Relaxed structures from a DFT study of the reaction SiCl3* + H* → SiCl2* + HCl(g) (elimination from an adsorbed fragment; the group's Cl leaves with the other site's H, and its Si atom bonds to that site) at two bonded surface atoms (Si-SiCl3 and Si-H) on otherwise H-covered Si(110)

They can include metastable forms, forms that only their symmetry keeps from distorting, and reference structures, such as a clean host or a free molecule. Many lattices were held, and may come from another functional. Learned potentials proposed many of the starting structures, and made any amorphous part.

A slab (3 Cl, 23 H and 61 Si atoms), relaxed in r2SCAN+rVV10 with the first 24 atoms held:
87
Lattice="11.5311 0 0 0 10.8716 0 0 0 25" pbc="T T F"
H 0 0.499 6
H 3.844 0.499 6
H 7.687 0.499 6
H 1.922 3.578 6
H 5.766 3.578 6
H 9.609 3.578 6
H 0 5.934 6
H 3.844 5.934 6
H 7.687 5.934 6
H 1.922 9.014 6
H 5.766 9.014 6
H 9.609 9.014 6
Si 0 1.359 7.217
Si 3.844 1.359 7.217
Si 7.687 1.359 7.217
Si 1.922 2.718 7.217
Si 5.766 2.718 7.217
Si 9.609 2.718 7.217
Si 0 6.795 7.217
Si 3.844 6.795 7.217
Si 7.687 6.795 7.217
Si 1.922 8.154 7.217
Si 5.766 8.154 7.217
Si 9.609 8.154 7.217
Si 3.848 0 9.126
Si 7.683 0 9.126
Si 1.923 4.079 9.125
Si 5.765 4.074 9.148
Si 9.607 4.079 9.125
Si -0.001 5.433 9.126
Si 3.845 5.432 9.124
Si 7.685 5.432 9.124
Si 1.924 9.514 9.127
Si 5.765 9.511 9.13
Si 9.607 9.514 9.127
Si 0 10.868 9.125
Si 0 1.367 11.032
Si 3.849 1.362 11.041
Si 7.682 1.363 11.04
Si 1.925 2.717 11.038
Si 9.607 2.717 11.038
Si -0.001 6.791 11.043
Si 3.847 6.789 11.039
Si 7.683 6.789 11.038
Si 1.922 8.147 11.04
Si 5.765 8.149 11.048
Si 9.608 8.148 11.039
Si 5.765 2.726 11.092
Si 0 0.012 12.944
Si 1.916 9.524 12.943
Si 9.615 9.525 12.942
Si 3.849 10.863 12.944
Si 7.682 10.864 12.942
Si 1.92 4.07 12.958
Si 5.766 4.091 13.044
Si 9.61 4.069 12.959
Si -0.001 5.432 12.963
Si 3.834 5.437 12.963
Si 7.697 5.437 12.961
Si 5.766 9.493 12.978
Si 3.831 1.336 14.864
Si 7.698 1.335 14.863
Si -0.001 1.361 14.864
Si 1.92 2.701 14.865
Si 9.607 2.7 14.867
Si 0.001 6.815 14.861
Si 3.81 6.816 14.855
Si 7.725 6.817 14.851
Si 5.767 8.113 14.894
Si 1.908 8.171 14.851
Si 9.625 8.173 14.85
Si 5.764 2.676 14.965
H 3.812 0.418 16.038
H 7.719 0.412 16.034
H 3.711 5.921 16.041
H 7.83 5.919 16.034
H 0 0.481 16.072
H 1.915 3.584 16.068
H 9.609 3.581 16.073
H 0 5.957 16.085
H 1.908 9.038 16.068
H 5.768 8.989 16.106
H 9.624 9.04 16.067
Si 5.758 3.393 17.247
Cl 5.791 5.367 17.789
Cl 4.096 2.619 18.171
Cl 7.381 2.556 18.184

A slab (3 Cl, 23 H and 61 Si atoms), relaxed in r2SCAN+rVV10 with the first 24 atoms held:
87
Lattice="11.5311 0 0 0 10.8716 0 0 0 25" pbc="T T F"
H 0 0.499 6
H 3.844 0.499 6
H 7.687 0.499 6
H 1.922 3.578 6
H 5.766 3.578 6
H 9.609 3.578 6
H 0 5.934 6
H 3.844 5.934 6
H 7.687 5.934 6
H 1.922 9.014 6
H 5.766 9.014 6
H 9.609 9.014 6
Si 0 1.359 7.217
Si 3.844 1.359 7.217
Si 7.687 1.359 7.217
Si 1.922 2.718 7.217
Si 5.766 2.718 7.217
Si 9.609 2.718 7.217
Si 0 6.795 7.217
Si 3.844 6.795 7.217
Si 7.687 6.795 7.217
Si 1.922 8.154 7.217
Si 5.766 8.154 7.217
Si 9.609 8.154 7.217
Si 3.848 0 9.125
Si 7.684 0 9.126
Si 1.924 4.079 9.126
Si 5.766 4.074 9.147
Si 9.607 4.079 9.124
Si 0 5.433 9.126
Si 3.846 5.432 9.124
Si 7.685 5.433 9.125
Si 1.924 9.514 9.127
Si 5.766 9.511 9.13
Si 9.607 9.513 9.128
Si 0 10.868 9.125
Si -0.001 1.367 11.033
Si 3.85 1.362 11.039
Si 7.682 1.362 11.041
Si 1.924 2.717 11.039
Si 9.607 2.718 11.037
Si 0.001 6.79 11.043
Si 3.848 6.788 11.039
Si 7.684 6.788 11.041
Si 1.923 8.147 11.039
Si 5.766 8.149 11.048
Si 9.609 8.147 11.041
Si 5.766 2.727 11.092
Si 0 0.01 12.944
Si 1.915 9.525 12.94
Si 9.615 9.521 12.946
Si 3.85 10.863 12.94
Si 7.683 10.864 12.945
Si 1.921 4.069 12.961
Si 5.766 4.089 13.045
Si 9.612 4.07 12.957
Si 0.002 5.432 12.963
Si 3.835 5.437 12.963
Si 7.697 5.436 12.966
Si 5.767 9.494 12.977
Si 1.904 8.176 14.849
Si 3.835 1.332 14.861
Si 7.705 1.335 14.865
Si 0.005 1.36 14.863
Si 1.928 2.699 14.868
Si 9.616 2.701 14.864
Si 0 6.814 14.861
Si 3.805 6.821 14.851
Si 7.717 6.812 14.86
Si 5.763 8.116 14.895
Si 9.62 8.167 14.855
Si 5.771 2.672 14.966
H 3.813 0.408 16.03
H 7.726 0.416 16.039
H 3.702 5.928 16.037
H 7.808 5.919 16.049
H 0.002 0.482 16.072
H 1.927 3.576 16.077
H 9.624 3.584 16.066
H 0.004 5.957 16.085
H 1.904 9.042 16.066
H 5.763 8.992 16.106
H 9.621 9.034 16.071
Si 5.786 3.38 17.251
Cl 5.7 5.349 17.801
Cl 7.487 2.666 18.149
Cl 4.206 2.483 18.208

A slab (3 Cl, 23 H and 61 Si atoms), relaxed in r2SCAN+rVV10 with the first 24 atoms held:
87
Lattice="11.5311 0 0 0 10.8716 0 0 0 25" pbc="T T F"
H 0 0.499 6
H 3.844 0.499 6
H 7.687 0.499 6
H 1.922 3.578 6
H 5.766 3.578 6
H 9.609 3.578 6
H 0 5.934 6
H 3.844 5.934 6
H 7.687 5.934 6
H 1.922 9.014 6
H 5.766 9.014 6
H 9.609 9.014 6
Si 0 1.359 7.217
Si 3.844 1.359 7.217
Si 7.687 1.359 7.217
Si 1.922 2.718 7.217
Si 5.766 2.718 7.217
Si 9.609 2.718 7.217
Si 0 6.795 7.217
Si 3.844 6.795 7.217
Si 7.687 6.795 7.217
Si 1.922 8.154 7.217
Si 5.766 8.154 7.217
Si 9.609 8.154 7.217
Si 0.002 0.001 9.123
Si 7.683 0.001 9.12
Si 1.927 4.072 9.123
Si 5.762 4.067 9.145
Si 9.608 4.077 9.124
Si 0.002 5.424 9.12
Si 3.846 5.43 9.126
Si 7.683 5.43 9.128
Si 1.926 9.518 9.127
Si 5.761 9.517 9.127
Si 9.61 9.523 9.119
Si 3.847 0.011 9.151
Si 0 1.358 11.039
Si 7.685 1.362 11.031
Si 1.924 2.712 11.038
Si 9.609 2.717 11.038
Si 3.844 6.793 11.038
Si 7.692 6.811 11.029
Si 11.528 6.79 11.026
Si 1.917 8.141 11.029
Si 5.76 8.154 11.04
Si 9.618 8.152 11.021
Si 3.844 1.351 11.107
Si 5.766 2.725 11.092
Si 1.912 4.093 12.929
Si 11.525 5.446 12.949
Si 9.617 9.492 12.944
Si 7.699 10.84 12.912
Si 11.528 10.861 12.949
Si 9.61 4.084 12.95
Si 5.793 4.16 12.982
Si 3.833 5.455 12.97
Si 7.718 5.483 12.96
Si 1.895 9.47 12.96
Si 5.771 9.492 12.972
Si 3.819 10.802 13.016
Si 7.707 1.321 14.802
Si 0 1.362 14.848
Si 1.902 2.738 14.827
Si 5.799 2.684 14.799
Si 9.602 2.703 14.845
Si 3.827 1.391 14.867
Si 3.838 6.809 14.886
Si 7.699 6.817 14.89
Si 11.519 6.786 14.876
Si 1.903 8.127 14.882
Si 5.767 8.142 14.89
Si 9.618 8.155 14.876
H 7.728 0.435 15.997
H 1.848 3.626 16.02
H 0.006 0.502 16.067
H 9.575 3.552 16.074
H 3.845 5.914 16.083
H 7.704 5.911 16.078
H 11.501 5.898 16.077
H 1.891 9.027 16.072
H 5.757 9.039 16.087
H 9.639 9.048 16.073
Si 4.88 2.141 16.852
H 2.813 0.319 17.297
Cl 3.838 3.443 18.035
Cl 5.93 0.925 18.12
Cl 2.137 10.854 18.347

A slab (2 Cl, 22 H and 61 Si atoms), relaxed in r2SCAN+rVV10 with the first 24 atoms held:
85
Lattice="11.5311 0 0 0 10.8716 0 0 0 25" pbc="T T F"
H 0 0.499 6
H 3.844 0.499 6
H 7.687 0.499 6
H 1.922 3.578 6
H 5.766 3.578 6
H 9.609 3.578 6
H 0 5.934 6
H 3.844 5.934 6
H 7.687 5.934 6
H 1.922 9.014 6
H 5.766 9.014 6
H 9.609 9.014 6
Si 0 1.359 7.217
Si 3.844 1.359 7.217
Si 7.687 1.359 7.217
Si 1.922 2.718 7.217
Si 5.766 2.718 7.217
Si 9.609 2.718 7.217
Si 0 6.795 7.217
Si 3.844 6.795 7.217
Si 7.687 6.795 7.217
Si 1.922 8.154 7.217
Si 5.766 8.154 7.217
Si 9.609 8.154 7.217
Si 0.002 0 9.124
Si 3.847 0.01 9.147
Si 7.683 0.003 9.121
Si 1.927 4.073 9.121
Si 5.762 4.066 9.147
Si 9.607 4.076 9.124
Si 0 5.424 9.119
Si 3.847 5.43 9.126
Si 7.683 5.43 9.128
Si 1.926 9.518 9.127
Si 5.762 9.517 9.126
Si 9.609 9.524 9.119
Si 0.001 1.358 11.04
Si 7.685 1.363 11.034
Si 1.924 2.712 11.033
Si 9.61 2.717 11.04
Si 3.847 6.794 11.038
Si 7.694 6.809 11.029
Si 11.525 6.791 11.022
Si 1.917 8.138 11.027
Si 5.763 8.153 11.038
Si 9.616 8.155 11.021
Si 3.845 1.351 11.099
Si 5.766 2.726 11.097
Si 1.913 4.099 12.919
Si 11.526 5.45 12.946
Si 9.615 9.496 12.945
Si 7.698 10.846 12.918
Si 9.612 4.086 12.952
Si 5.795 4.154 12.995
Si 3.837 5.455 12.967
Si 7.717 5.481 12.959
Si 1.894 9.467 12.958
Si 5.773 9.491 12.968
Si 3.818 10.794 12.998
Si 11.529 10.86 12.951
Si 7.703 1.331 14.809
Si 0.008 1.369 14.846
Si 3.829 1.388 14.83
Si 1.91 2.742 14.81
Si 5.791 2.692 14.826
Si 9.606 2.704 14.846
Si 3.841 6.807 14.885
Si 7.7 6.816 14.888
Si 11.522 6.79 14.875
Si 1.909 8.13 14.885
Si 5.77 8.141 14.887
Si 9.618 8.155 14.874
H 7.736 0.442 16.003
H 1.865 3.632 16.002
H 0.028 0.516 16.072
H 9.585 3.554 16.075
H 3.846 5.913 16.083
H 7.704 5.911 16.078
H 11.502 5.9 16.075
H 1.903 9.033 16.076
H 5.764 9.037 16.084
H 9.638 9.047 16.073
Si 4.814 2.047 16.842
Cl 5.871 0.812 18.093
Cl 3.76 3.301 18.076
